Relaxed point defects in NaScS2 (R-3m)

Each is one defect in a periodic cell, named by the atoms that it adds and removes. Nearby atoms may have rearranged, and its site needn't be the most stable one. Unless it was free, the lattice is the bulk crystal's, which may come from another functional.

Na in place of one S atom (Na13S23Sc12, charge +2, atomic moments summing to 0.4 μB), relaxed in r2SCAN:
48
Lattice="-7.5216 2.1713 -6.564 -1.8804 -7.5995 -6.564 -9.402 1.0856 6.564" pbc="T T T"
Sc -9.405 -3.117 -9.968
S -5.672 -5.464 -8.413
S -11.26 -2.202 -8.427
S -7.568 -2.181 -8.412
Na -9.388 -5.396 -6.731
Na -15.105 -4.325 -6.589
Na -11.753 -4.117 -6.555
Na -9.392 -1.079 -6.591
Na -7.063 -4.088 -6.523
S -7.548 -6.495 -4.82
S -9.402 -3.284 -4.813
S -11.331 -0.028 -4.787
S -3.729 -6.525 -4.704
S -16.974 -3.285 -4.662
S -13.245 -3.232 -4.665
S -5.552 -3.203 -4.669
S -7.516 0.033 -4.702
Sc -9.527 1.013 -3.434
Sc -5.521 1.013 -3.404
Sc -13.137 -5.422 -3.294
Sc -9.381 -5.416 -3.302
Sc -5.632 -5.423 -3.329
Sc -11.307 -2.182 -3.306
Sc -7.512 -2.166 -3.327
Sc -3.72 -2.147 -3.255
Sc -13.188 1.069 -3.31
Sc -15.08 -2.191 -3.231
S -11.267 -4.339 -1.893
S -7.512 -4.339 -1.891
S -13.165 -1.085 -1.864
S -9.397 -1.067 -1.912
S -5.654 -1.052 -1.862
S -1.84 -1.064 -1.872
S -15.032 2.182 -1.894
S -11.267 2.166 -1.918
Na -11.275 0.005 -0.074
Na -13.107 -3.259 -0.034
Na -9.418 -3.314 -0.031
Na -5.658 -3.265 -0.044
Na -7.546 -0.498 0.017
Na -3.747 0.004 -0.027
Na -15.022 0.052 -0.033
S -9.368 1.11 1.75
S -11.274 -2.121 1.809
S -13.115 1.069 1.81
S -7.544 -2.253 1.894
Sc -9.385 -1.064 3.266
Na -9.395 1.084 6.548

Sc in place of one S atom (Na12S23Sc13, charge +1), loosely relaxed in r2SCAN:
48
Lattice="-7.5216 2.1713 -6.564 -1.8804 -7.5995 -6.564 -9.402 1.0856 6.564" pbc="T T T"
Sc -9.435 -3.241 -10.226
S -5.622 -5.475 -8.424
S -11.209 -2.303 -8.376
S -7.624 -2.284 -8.384
Sc -9.395 -3.642 -7.378
Na -15.127 -4.372 -6.616
Na -5.634 -1.11 -6.541
Na -11.897 -4.629 -6.389
Na -9.366 -0.745 -6.443
Na -6.904 -4.627 -6.337
S -9.376 -3.336 -4.895
S -3.822 -6.584 -4.792
S -16.892 -3.301 -4.774
S -7.515 -6.597 -4.716
S -13.212 -3.26 -4.682
S -11.302 -0.032 -4.704
S -7.486 0.021 -4.664
S -5.557 -3.258 -4.637
Sc -13.142 -5.459 -3.269
Sc -9.391 -5.503 -3.3
Sc -5.655 -5.513 -3.272
Sc -15.053 -2.21 -3.285
Sc -11.322 -2.188 -3.288
Sc -7.465 -2.177 -3.276
Sc -3.702 -2.148 -3.287
Sc -13.223 1.012 -3.289
Sc -9.429 1.056 -3.311
Sc -5.59 1.076 -3.302
S -11.247 -4.362 -1.885
S -7.514 -4.371 -1.894
S -9.395 -1.106 -1.907
S -5.633 -1.092 -1.853
S -15.073 2.113 -1.86
S -11.323 2.097 -1.881
S -13.189 -1.138 -1.844
S -1.859 -1.104 -1.843
Na -13.08 -3.281 -0.059
Na -9.359 -3.258 -0.075
Na -11.3 -0.066 -0.059
Na -7.528 0.015 -0.059
Na -5.681 -3.271 0
Na -3.78 -0.083 -0.033
S -11.274 -2.122 1.75
S -7.571 -2.212 1.843
S -9.398 1.036 1.852
S -13.154 1.079 1.85
Sc -9.409 -1.099 3.259
Na -9.379 1.078 6.539

Sc in place of one S atom (Na12S23Sc13, charge +3), loosely relaxed in r2SCAN:
48
Lattice="-7.5216 2.1713 -6.564 -1.8804 -7.5995 -6.564 -9.402 1.0856 6.564" pbc="T T T"
Sc -9.412 -3.192 -9.881
S -5.618 -5.463 -8.439
S -11.278 -2.153 -8.431
S -7.538 -2.144 -8.427
Na -11.899 -4.078 -6.724
Na -6.884 -4.003 -6.685
Na -15.139 -4.343 -6.566
Na -9.389 -1.046 -6.614
Na -7.543 2.163 -6.558
Sc -9.371 -5.39 -6.194
S -7.595 -6.452 -4.903
S -9.397 -3.336 -4.88
S -11.304 -0.011 -4.768
S -3.74 -6.531 -4.686
S -16.991 -3.293 -4.659
S -13.241 -3.234 -4.699
S -5.546 -3.198 -4.68
S -7.526 0.03 -4.686
Sc -13.198 -5.4 -3.31
Sc -5.577 -5.38 -3.323
Sc -15.091 -2.2 -3.29
Sc -11.363 -2.145 -3.316
Sc -7.448 -2.134 -3.319
Sc -3.678 -2.126 -3.302
Sc -13.185 1.002 -3.321
Sc -9.484 1.04 -3.336
Sc -5.585 1.044 -3.327
Sc -9.382 -5.411 -3.082
S -9.435 -1.145 -1.953
S -11.36 2.173 -1.963
S -11.288 -4.331 -1.906
S -7.49 -4.325 -1.879
S -13.19 -1.098 -1.871
S -5.619 -1.089 -1.87
S -1.807 -1.045 -1.916
S -15.04 2.162 -1.912
Na -7.58 -0.64 -0.152
Na -11.297 -0.012 -0.093
Na -3.713 -0.019 -0.053
Na -13.068 -3.275 -0.001
Na -9.45 -3.331 0.001
Na -5.627 -3.248 -0.018
Na -15.015 0.087 0
S -9.293 1.161 1.645
S -11.259 -2.155 1.823
S -13.133 1.096 1.819
S -7.548 -2.246 1.863
Sc -9.4 -1.139 3.26

Sc in place of one S atom (Na12S23Sc13, charge +5), loosely relaxed in r2SCAN:
48
Lattice="-7.5216 2.1713 -6.564 -1.8804 -7.5995 -6.564 -9.402 1.0856 6.564" pbc="T T T"
Sc -9.41 -3.034 -10.088
S -5.688 -5.51 -8.463
S -11.2 -2.228 -8.451
S -7.621 -2.221 -8.432
Na -12.035 -4.052 -6.696
Na -15.135 -4.337 -6.566
Na -6.783 -4.002 -6.634
Na -9.393 -1.054 -6.62
Na -7.549 2.155 -6.555
Sc -9.385 -5.316 -6.085
S -7.626 -6.409 -4.902
S -9.397 -3.321 -4.798
S -11.408 -0.069 -4.823
S -3.74 -6.531 -4.705
S -17.014 -3.315 -4.661
S -7.521 0.032 -4.69
S -13.257 -3.231 -4.643
S -5.522 -3.177 -4.626
Sc -9.63 0.954 -3.546
Sc -5.432 0.953 -3.521
Sc -13.166 -5.394 -3.271
Sc -5.562 -5.379 -3.326
Sc -15.123 -2.224 -3.268
Sc -11.399 -2.175 -3.255
Sc -7.435 -2.11 -3.289
Sc -3.668 -2.126 -3.257
Sc -13.243 0.967 -3.272
Sc -9.361 -5.405 -2.985
S -9.419 -1.048 -1.972
S -11.304 2.137 -2.019
S -11.289 -4.328 -1.853
S -1.798 -1.05 -1.897
S -5.612 -1.01 -1.889
S -15.036 2.151 -1.867
S -7.453 -4.318 -1.848
S -13.22 -1.115 -1.84
Na -7.556 -0.677 -0.081
Na -11.272 0.009 -0.148
Na -3.717 -0.015 -0.067
Na -13.074 -3.263 -0.005
Na -9.421 -3.306 -0.022
Na -5.648 -3.258 -0.044
Na -15.024 0.059 -0.004
S -9.263 1.187 1.677
S -11.231 -2.054 1.761
S -13.028 1.055 1.75
S -7.568 -2.268 1.903
Sc -9.377 -1.133 3.313

Sc in place of one S atom (Na12S23Sc13, charge +2, atomic moments summing to 0.7 μB), relaxed in r2SCAN:
48
Lattice="-7.5216 2.1713 -6.564 -1.8804 -7.5995 -6.564 -9.402 1.0856 6.564" pbc="T T T"
Sc -9.415 -3.229 -10.243
S -5.62 -5.467 -8.43
S -11.212 -2.309 -8.366
S -7.609 -2.292 -8.373
Sc -9.4 -3.711 -7.417
Na -15.124 -4.368 -6.617
Na -5.63 -1.113 -6.531
Na -9.372 -0.771 -6.454
Na -11.909 -4.616 -6.387
Na -6.89 -4.612 -6.333
S -9.379 -3.326 -4.892
S -3.824 -6.577 -4.79
S -16.894 -3.324 -4.764
S -7.52 -6.59 -4.706
S -13.225 -3.251 -4.672
S -11.31 -0.037 -4.717
S -7.496 0.028 -4.659
S -5.544 -3.26 -4.621
Sc -9.39 -5.5 -3.301
Sc -5.656 -5.505 -3.265
Sc -13.148 -5.448 -3.26
Sc -15.062 -2.214 -3.288
Sc -11.312 -2.172 -3.294
Sc -7.465 -2.172 -3.283
Sc -3.716 -2.125 -3.281
Sc -13.209 1.011 -3.299
Sc -9.446 1.047 -3.314
Sc -5.578 1.056 -3.312
S -11.238 -4.351 -1.907
S -7.522 -4.366 -1.899
S -13.187 -1.135 -1.86
S -9.386 -1.112 -1.903
S -1.852 -1.101 -1.854
S -15.062 2.118 -1.868
S -11.321 2.106 -1.888
S -5.65 -1.099 -1.837
Na -13.078 -3.273 -0.054
Na -9.374 -3.263 -0.058
Na -11.296 -0.061 -0.069
Na -5.676 -3.281 -0.005
Na -3.776 -0.079 -0.034
Na -7.535 0.004 -0.041
S -11.293 -2.086 1.781
S -13.137 1.07 1.846
S -7.565 -2.223 1.858
S -9.406 1.034 1.855
Sc -9.405 -1.103 3.256
Na -9.377 1.077 6.532

Sc in place of one S atom (Na12S23Sc13, charge +4, atomic moments summing to 0.4 μB), relaxed in r2SCAN:
48
Lattice="-7.5216 2.1713 -6.564 -1.8804 -7.5995 -6.564 -9.402 1.0856 6.564" pbc="T T T"
Sc -9.412 -3.087 -9.981
S -5.652 -5.481 -8.441
S -11.247 -2.172 -8.44
S -7.572 -2.159 -8.437
Na -11.927 -4.063 -6.701
Na -6.872 -3.98 -6.663
Na -15.132 -4.336 -6.568
Na -9.388 -1.047 -6.617
Sc -9.369 -5.393 -6.12
S -7.594 -6.454 -4.88
S -9.394 -3.34 -4.86
S -11.35 -0.039 -4.8
S -3.729 -6.536 -4.684
S -13.25 -3.235 -4.678
S -5.536 -3.194 -4.663
S -7.525 0.041 -4.684
S -17.008 -3.304 -4.65
Sc -9.576 0.986 -3.439
Sc -5.495 0.991 -3.423
Sc -13.18 -5.395 -3.288
Sc -5.568 -5.382 -3.323
Sc -15.103 -2.207 -3.278
Sc -11.384 -2.162 -3.294
Sc -7.443 -2.127 -3.319
Sc -3.683 -2.125 -3.28
Sc -13.209 0.994 -3.299
Sc -9.37 -5.408 -3.043
S -9.431 -1.115 -1.97
S -11.33 2.159 -1.978
S -11.286 -4.326 -1.885
S -7.475 -4.317 -1.867
S -13.202 -1.106 -1.858
S -5.621 -1.052 -1.877
S -1.807 -1.045 -1.91
S -15.034 2.159 -1.889
Na -7.585 -0.678 -0.128
Na -11.287 -0.001 -0.123
Na -3.712 -0.014 -0.056
Na -13.076 -3.273 0.001
Na -9.434 -3.329 0.001
Na -5.638 -3.252 -0.027
Na -0.025 -0.011 0.004
Na -15.02 0.077 -0.003
S -9.29 1.158 1.667
S -11.25 -2.102 1.789
S -13.084 1.08 1.785
S -7.551 -2.255 1.884
Sc -9.385 -1.118 3.276

Sc in place of one Na atom (Na11S24Sc13, charge +2), relaxed in r2SCAN:
48
Lattice="-7.5216 2.1713 -6.564 -1.8804 -7.5995 -6.564 -9.402 1.0856 6.564" pbc="T T T"
Sc -9.4 -3.243 -9.872
S -9.404 -5.433 -8.485
S -11.288 -2.198 -8.461
S -7.523 -2.213 -8.452
S -5.677 -5.412 -8.449
Na -11.272 -4.367 -6.567
Na -7.557 -4.365 -6.58
Na -14.957 -4.349 -6.553
Na -3.792 -4.291 -6.567
Na -9.442 -1.161 -6.57
Na -13.164 -1.089 -6.563
Na -5.611 -1.142 -6.565
S -3.681 -6.563 -4.884
S -17.004 -3.303 -4.876
S -7.522 0.092 -4.881
S -7.551 -6.528 -4.674
S -13.136 -3.266 -4.67
S -9.431 -3.277 -4.673
S -5.651 -3.265 -4.722
S -11.299 -0.009 -4.708
Sc -13.18 -5.425 -3.258
Sc -9.406 -5.433 -3.254
Sc -5.677 -5.418 -3.287
Sc -15.003 -2.152 -3.28
Sc -7.531 -2.21 -3.289
Sc -3.801 -2.195 -3.288
Sc -11.276 -2.133 -3.28
Sc -13.128 1.071 -3.279
Sc -9.397 1.089 -3.313
Sc -5.626 1.08 -3.308
S -7.504 -4.335 -1.86
S -9.375 -1.067 -1.894
S -5.669 -1.082 -1.896
S -11.254 2.183 -1.893
S -13.154 -1.081 -1.845
S -11.282 -4.438 -1.688
S -1.801 -1.041 -1.69
S -15.122 2.216 -1.686
Na -9.369 -3.181 0.003
Na -11.249 0.02 0.012
Na -7.534 0.023 0.002
Na -3.848 0.005 -0.014
S -11.281 -2.133 1.884
S -7.518 -2.147 1.894
S -13.129 1.066 1.883
S -9.401 1.088 1.918
Sc -9.407 -1.102 3.305
Sc -9.402 1.085 6.561

Na in place of one Sc atom (Na24S46Sc22, charge -2), relaxed in r2SCAN:
92
Lattice="-11.2823 2.1713 -6.564 0 -2.1713 -13.128 -9.402 -9.7708 0" pbc="T T T"
S -18.803 -8.688 -17.842
S -13.166 -5.419 -17.841
S -11.282 -2.165 -17.838
Sc -16.928 -7.599 -16.407
Sc -13.161 -7.601 -16.404
Sc -15.037 -4.342 -16.412
Sc -11.284 -4.34 -16.411
Sc -9.395 -1.086 -16.409
Sc -5.636 -1.088 -16.403
S -16.928 -9.764 -14.978
S -13.184 -9.74 -14.978
S -15.052 -6.504 -14.971
S -11.284 -6.506 -14.971
S -13.162 -3.255 -14.975
S -9.419 -3.251 -14.978
S -5.67 -3.25 -14.983
S -11.283 -0.007 -14.979
Na -18.846 -8.709 -13.067
Na -15.052 -8.683 -13.115
Na -11.282 -8.697 -13.132
Na -7.516 -8.694 -13.133
Na -16.939 -5.428 -13.108
Na -13.163 -5.422 -13.121
Na -9.395 -5.417 -13.121
Na -5.631 -5.423 -13.14
Na -7.496 -2.185 -13.131
Na -11.285 -2.14 -13.061
Na -3.78 -2.15 -13.125
S -11.264 -10.863 -11.275
S -16.923 -7.603 -11.288
S -13.154 -7.606 -11.285
S -9.398 -7.608 -11.283
S -5.631 -7.607 -11.284
S -15.055 -4.369 -11.274
S -11.279 -4.359 -11.289
S -7.499 -4.372 -11.277
S -3.756 -4.347 -11.277
S -13.293 -1.161 -11.342
S -9.272 -1.163 -11.337
S -5.612 -1.092 -11.272
Sc -7.522 -6.513 -9.851
Sc -5.646 -3.253 -9.852
Sc -13.167 -9.774 -9.843
Sc -9.398 -9.773 -9.842
Sc -18.831 -6.564 -9.845
Sc -15.05 -6.517 -9.839
Sc -11.284 -6.511 -9.841
Sc -1.886 -3.257 -9.845
Sc -13.135 -3.209 -9.847
Sc -9.428 -3.21 -9.846
Na -11.286 -0.003 -9.849
Sc -7.576 0.002 -9.843
S -15.011 -8.695 -8.417
S -11.269 -8.694 -8.416
S -7.516 -8.693 -8.413
S -13.168 -5.46 -8.422
S -9.384 -5.46 -8.427
S -16.909 -5.403 -8.417
S -5.639 -5.436 -8.414
S -11.279 -2.322 -8.355
S -15.045 -2.169 -8.404
S -7.508 -2.181 -8.403
S -3.754 -2.178 -8.412
S -9.273 1.159 -8.352
Na -16.884 -7.58 -6.567
Na -13.149 -7.608 -6.561
Na -9.401 -7.562 -6.561
Na -11.283 -4.377 -6.566
Na -3.801 -4.363 -6.56
Na -15.021 -4.335 -6.583
Na -7.533 -4.34 -6.565
Na -13.129 -1.067 -6.623
Na -9.434 -1.064 -6.625
Na -5.642 -1.09 -6.563
Na -11.281 2.133 -6.627
Na -1.854 -1.101 -6.503
S -9.406 -9.62 -4.773
S -15.044 -6.505 -4.714
S -11.299 -6.482 -4.7
S -7.516 -6.484 -4.705
S -9.414 -3.248 -4.711
S -5.673 -3.248 -4.709
S -7.527 0.006 -4.715
S -3.775 0.01 -4.723
Sc -11.255 -8.733 -3.28
Sc -9.399 -5.432 -3.285
Sc -5.634 -5.426 -3.287
Sc -7.516 -2.169 -3.284
Sc -3.706 -2.174 -3.285
S -9.403 -7.585 -1.837
S -7.529 -4.337 -1.841
S -2.01 -1.01 -1.79
